Relaxed structures: Pbcn W2C(010) on I4/mmm TiAl3(101)

3 cells of W2C(010) on 4 of TiAl3(101), with [001] along [11-1]; the film is strained by +1.6% and −4.1% in the plane and +1.1% along its normal. The learned potential PET-MAD placed the film on the substrate, for up to three pairs of terminations. DFT then relaxed up to 6 Å on each side of the interface, with the rest of the substrate held and the rest of the film rigid, and the same atoms of each slab alone.

The interface (48 Al, 24 C, 16 Ti and 48 W atoms), relaxed in r2SCAN+rVV10:
136
Lattice="-1.9078 4.6806 0 -13.3547 -4.6806 0 0 0 38.4" pbc="T T F"
Al -11.45 -1.14 6.668
Al -7.635 -1.14 6.668
Al -3.819 -1.14 6.668
Al -1.911 3.541 6.668
Al -13.358 -2.82 7.411
Al -9.542 -2.82 7.411
Al -7.634 1.861 7.411
Al -3.818 1.861 7.411
Ti -13.357 0.008 8.248
Ti -9.541 0.008 8.248
Ti -5.726 0.008 8.248
Ti -1.91 0.008 8.248
Al -11.449 -1.953 9.177
Al -7.634 -1.953 9.177
Al -5.726 2.728 9.177
Al -1.91 2.728 9.177
Al -13.356 -3.905 10.017
Al -11.448 0.776 10.017
Al -7.633 0.776 10.017
Al -3.817 0.776 10.017
Al -13.357 -1.157 10.879
Al -9.542 -1.157 10.879
Al -5.726 -1.157 10.879
Al -3.818 3.524 10.879
Ti -11.447 -3.11 11.743
Ti -9.539 1.57 11.743
Ti -5.723 1.57 11.743
Ti -1.908 1.57 11.743
Al -11.447 -0.381 12.614
Al -7.631 -0.381 12.614
Al -3.816 -0.381 12.614
Al -1.908 4.299 12.614
Al -13.355 -2.333 13.485
Al -9.539 -2.333 13.485
Al -7.631 2.348 13.485
Al -3.816 2.348 13.485
Al -5.758 0.406 14.337
Al -1.889 0.397 14.341
Al -13.328 0.388 14.351
Al -9.529 0.4 14.392
Ti -11.42 -1.567 15.249
Ti -5.73 3.125 15.212
Ti -1.892 3.132 15.209
Ti -7.657 -1.55 15.277
Al -3.836 1.179 16.011
Al -13.288 -3.51 16.064
Al -11.487 1.184 16.117
Al -7.667 1.248 16.187
Al -5.695 -0.624 16.891
Al -3.845 3.933 16.911
Al -13.292 -0.828 16.981
Al -9.588 -0.71 17.055
Al -1.952 1.912 17.637
Al -5.575 2.015 17.871
Al -11.447 -2.733 17.997
Al -9.755 1.912 18.006
Ti -15.232 -0.051 18.548
Ti -7.518 0.087 18.743
Ti -3.861 0.045 18.927
Al -5.705 -1.965 19.11
Ti -11.924 -0.152 19.317
Al -3.412 2.929 19.582
Al -13.826 -2.449 19.663
Al -9.443 -1.369 19.689
C -8.326 0.061 20.807
C -3.916 1.437 20.812
C -12.758 -1.391 20.915
W -10.01 1.198 20.934
W -5.652 2.575 20.914
W -11.183 -2.717 20.973
W -2.159 0.411 21.018
W -14.502 -0.267 21.058
W -6.733 -1.147 21.21
C -9.633 -3.082 22.434
W -13.586 -2.641 22.547
C -5.105 -1.584 22.461
W -9.184 -1.114 22.481
W -11.986 -0.363 22.527
C -0.728 0.041 22.515
W -4.636 0.397 22.509
W -3.144 2.726 22.487
W -7.578 1.135 22.573
W -11.078 -2.728 23.983
W -6.594 -1.19 24.016
C -10.573 -0.741 24.041
W -14.535 -0.331 23.996
W -2.204 0.394 23.973
C -6.09 0.788 24.025
W -10.072 1.241 23.967
C -1.706 2.369 24.02
W -5.61 2.759 23.985
W -13.618 -2.733 25.545
W -9.161 -1.176 25.545
W -7.526 1.228 25.548
C -11.847 -3.868 25.582
C -7.399 -2.326 25.584
C -2.941 -0.76 25.58
W -11.985 -0.323 25.555
W -4.703 0.368 25.551
W -3.086 2.797 25.555
C -12.8 -1.536 27.048
C -8.348 0.024 27.048
C -3.897 1.584 27.048
W -11.017 -2.682 27.097
W -6.566 -1.122 27.097
W -14.581 -0.392 27.096
W -2.114 0.438 27.097
W -10.13 1.169 27.096
W -5.678 2.729 27.096
C -9.62 -3.095 28.622
W -13.582 -2.673 28.623
C -5.168 -1.535 28.622
W -9.13 -1.113 28.623
W -12.018 -0.4 28.622
C -0.716 0.025 28.622
W -4.678 0.447 28.623
W -7.566 1.16 28.622
W -3.114 2.72 28.622
W -11.068 -2.726 30.134
W -6.616 -1.166 30.134
W -14.532 -0.351 30.134
W -2.165 0.394 30.134
W -10.08 1.209 30.134
W -5.629 2.77 30.134
C -10.574 -0.758 30.183
C -6.122 0.802 30.183
C -1.671 2.362 30.183
W -13.403 -2.701 31.51
W -8.951 -1.141 31.51
W -12.191 -0.376 31.512
W -4.5 0.419 31.51
W -7.74 1.184 31.512
W -3.288 2.744 31.512
C -11.846 -3.88 31.844
C -7.394 -2.32 31.844
C -2.943 -0.76 31.844

The strained slab of Pbcn W2C(010) alone (24 C and 48 W atoms), relaxed in r2SCAN+rVV10:
72
Lattice="-1.9078 4.6806 0 -13.3547 -4.6806 0 0 0 25.6" pbc="T T F"
C -12.774 -1.537 7.233
C -8.322 0.023 7.233
C -3.871 1.583 7.233
W -11.241 -2.745 7.566
W -6.789 -1.185 7.566
W -14.305 -0.327 7.566
W -2.338 0.375 7.566
W -9.853 1.234 7.566
W -5.401 2.794 7.566
C -9.593 -3.096 8.863
C -5.142 -1.536 8.863
C -0.69 0.025 8.863
W -13.522 -2.688 9.036
W -9.071 -1.128 9.036
W -12.024 -0.383 9.035
W -4.619 0.432 9.036
W -7.573 1.177 9.035
W -3.121 2.737 9.035
W -11.039 -2.736 10.462
W -6.588 -1.175 10.462
C -10.548 -0.756 10.505
W -14.507 -0.336 10.462
W -2.136 0.385 10.462
C -6.096 0.804 10.505
W -10.056 1.224 10.462
C -1.645 2.365 10.505
W -5.604 2.784 10.462
W -13.587 -2.748 12.028
W -9.136 -1.188 12.028
W -11.96 -0.323 12.028
W -4.684 0.373 12.028
W -7.508 1.237 12.028
W -3.056 2.797 12.028
C -11.819 -3.876 12.055
C -7.368 -2.316 12.055
C -2.916 -0.755 12.055
C -12.774 -1.535 13.528
C -8.322 0.025 13.528
C -3.871 1.585 13.528
W -10.991 -2.681 13.577
W -6.54 -1.121 13.577
W -14.555 -0.391 13.575
W -2.088 0.439 13.577
W -10.104 1.17 13.575
W -5.652 2.73 13.575
C -9.594 -3.094 15.102
W -13.556 -2.672 15.102
C -5.142 -1.534 15.102
W -9.104 -1.112 15.102
W -11.992 -0.399 15.102
C -0.69 0.026 15.102
W -4.652 0.448 15.102
W -7.54 1.161 15.102
W -3.088 2.721 15.102
W -11.042 -2.726 16.614
W -6.59 -1.165 16.614
W -14.506 -0.35 16.614
W -2.139 0.395 16.614
W -10.054 1.21 16.614
W -5.603 2.771 16.614
C -10.548 -0.757 16.663
C -6.096 0.803 16.663
C -1.645 2.363 16.663
W -13.377 -2.7 17.99
W -8.925 -1.14 17.99
W -12.165 -0.375 17.992
W -4.474 0.42 17.99
W -7.714 1.185 17.992
W -3.262 2.745 17.992
C -11.82 -3.88 18.324
C -7.368 -2.319 18.324
C -2.917 -0.759 18.324

The interface (48 Al, 24 C, 16 Ti and 48 W atoms), relaxed in r2SCAN+rVV10:
136
Lattice="-1.9078 4.6806 0 -13.3547 -4.6806 0 0 0 38.4" pbc="T T F"
Al -11.45 -1.14 6.689
Al -7.635 -1.14 6.689
Al -3.819 -1.14 6.689
Al -1.911 3.541 6.689
Al -13.358 -2.82 7.432
Al -9.542 -2.82 7.432
Al -7.634 1.861 7.432
Al -3.818 1.861 7.432
Ti -13.357 0.008 8.269
Ti -9.541 0.008 8.269
Ti -5.726 0.008 8.269
Ti -1.91 0.008 8.269
Al -11.449 -1.953 9.198
Al -7.634 -1.953 9.198
Al -5.726 2.728 9.198
Al -1.91 2.728 9.198
Al -13.356 -3.905 10.039
Al -11.448 0.776 10.039
Al -7.633 0.776 10.039
Al -3.817 0.776 10.039
Al -13.357 -1.157 10.9
Al -9.542 -1.157 10.9
Al -5.726 -1.157 10.9
Al -3.818 3.524 10.9
Ti -11.447 -3.11 11.764
Ti -9.539 1.57 11.764
Ti -5.723 1.57 11.764
Ti -1.908 1.57 11.764
Al -11.447 -0.381 12.635
Al -7.631 -0.381 12.635
Al -3.816 -0.381 12.635
Al -1.908 4.299 12.635
Al -13.355 -2.333 13.506
Al -9.539 -2.333 13.506
Al -7.631 2.348 13.506
Al -3.816 2.348 13.506
Al -9.584 0.42 14.327
Al -5.705 0.38 14.335
Al -13.349 0.396 14.433
Al -1.878 0.382 14.365
Ti -7.652 -1.558 15.237
Ti -5.71 3.108 15.186
Ti -11.49 -1.552 15.311
Ti -1.873 3.093 15.282
Al -7.622 1.148 15.998
Al -3.769 1.132 16.059
Al -13.386 -3.538 16.173
Al -11.522 1.278 16.245
Al -9.559 -0.496 16.818
Al -5.703 -0.806 16.883
Al -3.815 3.82 16.935
Al -13.396 -0.813 17.125
Al -5.755 1.86 17.641
Al -9.33 1.973 17.874
Al -1.963 1.879 17.955
Al -11.666 -2.933 18.157
Ti -3.801 -0.106 18.595
Ti -7.602 -0.051 18.651
Al -9.528 -1.855 18.926
Ti -11.306 0.153 18.886
Ti -2.294 4.488 19.076
Al -4.2 2.305 19.608
Al -7.349 2.674 19.616
Al -13.241 -1.645 19.689
W -7.848 -2.346 20.829
C -10.3 0.403 20.798
W -1.924 1.643 20.827
C -14.762 -1.044 20.856
W -6.395 0.201 21.006
C -5.826 2.121 20.987
W -12.285 -3.791 21.11
W -10.875 -1.52 21.074
W -3.406 -0.573 21.145
W -8.806 0.095 22.338
C -13.837 -3.421 22.397
C -9.279 -1.884 22.35
W -11.7 0.814 22.423
W -2.83 3.964 22.388
W -13.361 -1.426 22.502
C -4.954 -0.246 22.475
W -4.448 1.727 22.54
W -7.301 2.455 22.504
W -12.401 -3.832 24
W -7.943 -2.289 23.957
W -10.728 -1.441 23.968
W -3.493 -0.704 24.03
C -12.507 -0.287 24.015
W -6.321 0.152 24.02
C -8.11 1.237 23.993
W -1.853 1.696 23.965
C -3.592 2.877 24.032
C -11.561 -2.626 25.476
W -13.349 -1.499 25.518
C -7.14 -1.079 25.477
W -8.911 0.054 25.499
C -2.657 0.507 25.486
W -11.692 0.916 25.503
W -4.44 1.633 25.523
W -7.264 2.473 25.52
W -2.789 4.053 25.526
W -12.343 -3.756 27.06
W -7.892 -2.195 27.06
W -10.796 -1.494 27.059
C -14.75 -1.063 27.061
W -3.44 -0.635 27.06
W -6.344 0.067 27.059
C -10.299 0.497 27.061
W -1.893 1.627 27.059
C -5.847 2.058 27.061
C -13.795 -3.404 28.565
C -9.343 -1.844 28.565
W -13.303 -1.408 28.554
C -4.892 -0.284 28.565
W -8.851 0.153 28.554
W -11.746 0.839 28.554
W -4.4 1.713 28.554
W -7.294 2.399 28.554
W -2.843 3.959 28.554
W -12.434 -3.852 30.153
W -7.982 -2.291 30.153
W -10.708 -1.4 30.151
W -3.531 -0.731 30.153
C -12.525 -0.286 30.178
W -6.257 0.16 30.151
C -8.073 1.274 30.178
W -1.805 1.72 30.151
C -3.622 2.834 30.178
W -13.318 -1.66 31.43
W -8.866 -0.1 31.43
W -11.73 1.086 31.431
W -4.415 1.46 31.43
W -7.278 2.646 31.431
W -2.826 4.206 31.431
C -11.567 -2.623 31.795
C -7.115 -1.063 31.795
C -2.664 0.497 31.795

The strained slab of Pbcn W2C(010) alone (24 C and 48 W atoms), relaxed in r2SCAN+rVV10:
72
Lattice="-1.9078 4.6806 0 -13.3547 -4.6806 0 0 0 25.6" pbc="T T F"
C -14.773 -1.09 7.307
C -10.322 0.47 7.307
C -5.87 2.03 7.307
W -12.262 -3.889 7.677
W -7.81 -2.328 7.677
W -10.924 -1.412 7.677
W -3.358 -0.768 7.677
W -6.473 0.148 7.677
W -2.021 1.708 7.677
C -13.819 -3.43 8.915
C -9.367 -1.87 8.915
W -13.271 -1.455 8.889
C -4.916 -0.31 8.915
W -8.82 0.105 8.889
W -11.822 0.835 8.889
W -4.368 1.666 8.889
W -7.371 2.395 8.889
W -2.919 3.956 8.889
W -12.441 -3.852 10.505
W -7.99 -2.292 10.505
W -10.745 -1.448 10.505
W -3.538 -0.731 10.505
C -12.547 -0.31 10.493
W -6.293 0.112 10.505
C -8.095 1.25 10.493
W -1.841 1.672 10.505
C -3.644 2.81 10.493
C -11.593 -2.65 11.976
W -13.368 -1.495 12.039
C -7.141 -1.09 11.976
W -8.917 0.065 12.039
C -2.69 0.47 11.976
W -11.726 0.876 12.039
W -4.465 1.625 12.039
W -7.274 2.436 12.039
W -2.822 3.996 12.039
W -12.366 -3.781 13.567
W -7.914 -2.221 13.567
W -10.819 -1.519 13.566
C -14.773 -1.088 13.568
W -3.463 -0.661 13.567
W -6.367 0.041 13.566
C -10.322 0.472 13.568
W -1.915 1.601 13.566
C -5.87 2.032 13.568
C -13.818 -3.43 15.072
C -9.366 -1.87 15.072
W -13.326 -1.433 15.061
C -4.915 -0.31 15.072
W -8.874 0.127 15.061
W -11.769 0.813 15.061
W -4.423 1.687 15.061
W -7.317 2.373 15.061
W -2.866 3.933 15.061
W -12.457 -3.877 16.66
W -8.005 -2.317 16.66
W -10.731 -1.425 16.658
W -3.554 -0.757 16.66
C -12.548 -0.312 16.685
W -6.28 0.135 16.658
C -8.096 1.248 16.685
W -1.828 1.695 16.658
C -3.645 2.808 16.685
W -13.341 -1.686 17.937
W -8.889 -0.126 17.937
W -11.752 1.06 17.938
W -4.438 1.435 17.937
W -7.301 2.62 17.938
W -2.849 4.18 17.938
C -11.59 -2.648 18.302
C -7.138 -1.088 18.302
C -2.687 0.472 18.302

The interface (48 Al, 24 C, 16 Ti and 48 W atoms), relaxed in r2SCAN+rVV10:
136
Lattice="-1.9078 4.6806 0 -13.3547 -4.6806 0 0 0 38.4" pbc="T T F"
Al -13.356 -4.346 6.624
Al -11.448 0.334 6.624
Al -7.632 0.334 6.624
Al -3.817 0.334 6.624
Ti -13.356 -1.523 7.413
Ti -9.541 -1.523 7.413
Ti -5.725 -1.523 7.413
Ti -3.817 3.157 7.413
Al -11.447 -3.459 8.235
Al -9.539 1.221 8.235
Al -5.723 1.221 8.235
Al -1.907 1.221 8.235
Al -11.447 -0.765 9.169
Al -7.631 -0.765 9.169
Al -3.816 -0.765 9.169
Al -1.908 3.916 9.169
Al -13.357 -2.712 10.008
Al -9.541 -2.712 10.008
Al -7.634 1.968 10.008
Al -3.818 1.968 10.008
Ti -13.355 0.017 10.888
Ti -9.539 0.017 10.888
Ti -5.724 0.017 10.888
Ti -1.908 0.017 10.888
Al -11.447 -1.937 11.745
Al -7.631 -1.937 11.745
Al -5.723 2.744 11.745
Al -1.908 2.744 11.745
Al -13.355 -3.888 12.616
Al -11.447 0.792 12.616
Al -7.631 0.792 12.616
Al -3.816 0.792 12.616
Al -13.355 -1.159 13.487
Al -9.539 -1.159 13.487
Al -5.723 -1.159 13.487
Al -3.816 3.521 13.487
Ti -11.433 -3.103 14.345
Ti -1.913 1.56 14.344
Ti -9.523 1.582 14.376
Ti -5.748 1.575 14.393
Al -11.424 -0.351 15.238
Al -7.653 -0.369 15.241
Al -1.89 4.264 15.151
Al -3.841 -0.375 15.277
Al -13.369 -2.34 16.038
Al -9.515 -2.263 16.07
Al -3.834 2.392 16.073
Al -7.683 2.382 16.193
Al -1.759 0.338 16.859
Al -13.416 0.37 16.906
Al -9.455 0.409 17.05
Al -5.782 0.431 16.975
Ti -11.531 -1.611 17.719
Ti -1.878 3.082 17.815
Ti -5.82 3.091 18.009
Ti -7.695 -1.507 18.082
Al -3.519 1.076 18.426
Al -11.482 1.225 18.477
Al -13.416 -3.53 18.757
Al -8.165 1.317 19.398
Al -13.089 -0.413 19.514
Al -5.699 0.317 19.612
Al -10.014 -1.06 19.692
Al -3.775 3.327 19.692
C -4.686 1.724 20.847
W -11.9 -2.62 20.894
C -9.143 0.21 20.927
W -6.371 2.866 20.925
C -13.655 -1.572 20.964
W -7.504 -1.055 20.971
W -3.026 0.562 21.035
W -10.816 1.372 21.015
W -1.893 4.412 21.064
C -10.453 -2.985 22.446
C -5.958 -1.427 22.437
W -9.954 -0.997 22.533
W -12.793 -0.291 22.529
C -1.502 0.152 22.479
W -5.491 0.553 22.493
W -8.352 1.287 22.546
W -3.917 2.84 22.526
W -0.996 2.108 22.614
W -11.876 -2.633 23.991
W -7.422 -1.061 23.974
C -11.373 -0.645 24.046
W -2.979 0.494 23.978
C -6.906 0.921 24.028
W -10.872 1.344 23.976
W -6.409 2.901 23.967
W -1.959 4.447 24.014
C -2.491 2.471 24.057
W -9.952 -1.065 25.547
W -5.51 0.493 25.542
W -8.33 1.344 25.542
C -12.64 -3.76 25.592
C -8.189 -2.204 25.577
C -3.749 -0.644 25.581
W -12.775 -0.216 25.555
W -1.068 2.041 25.573
W -3.892 2.908 25.556
C -13.6 -1.421 27.049
C -9.148 0.139 27.049
C -4.697 1.699 27.049
W -11.818 -2.567 27.098
W -7.366 -1.007 27.098
W -2.915 0.553 27.098
W -10.93 1.283 27.097
W -6.479 2.844 27.097
W -2.027 4.404 27.097
C -10.42 -2.98 28.623
C -5.968 -1.42 28.623
W -9.93 -0.998 28.624
W -12.818 -0.285 28.624
C -1.517 0.14 28.623
W -5.479 0.562 28.624
W -8.366 1.275 28.624
W -1.027 2.122 28.624
W -3.915 2.835 28.624
W -11.868 -2.612 30.136
W -7.417 -1.051 30.136
W -2.965 0.509 30.136
W -10.88 1.324 30.136
W -6.429 2.885 30.136
W -1.977 4.445 30.136
C -11.374 -0.643 30.184
C -6.923 0.917 30.184
C -2.471 2.477 30.184
W -14.203 -2.586 31.512
W -9.752 -1.026 31.512
W -12.991 -0.261 31.513
W -5.3 0.534 31.512
W -8.54 1.299 31.513
W -4.088 2.859 31.513
C -12.646 -3.765 31.846
C -8.195 -2.205 31.846
C -3.743 -0.645 31.846
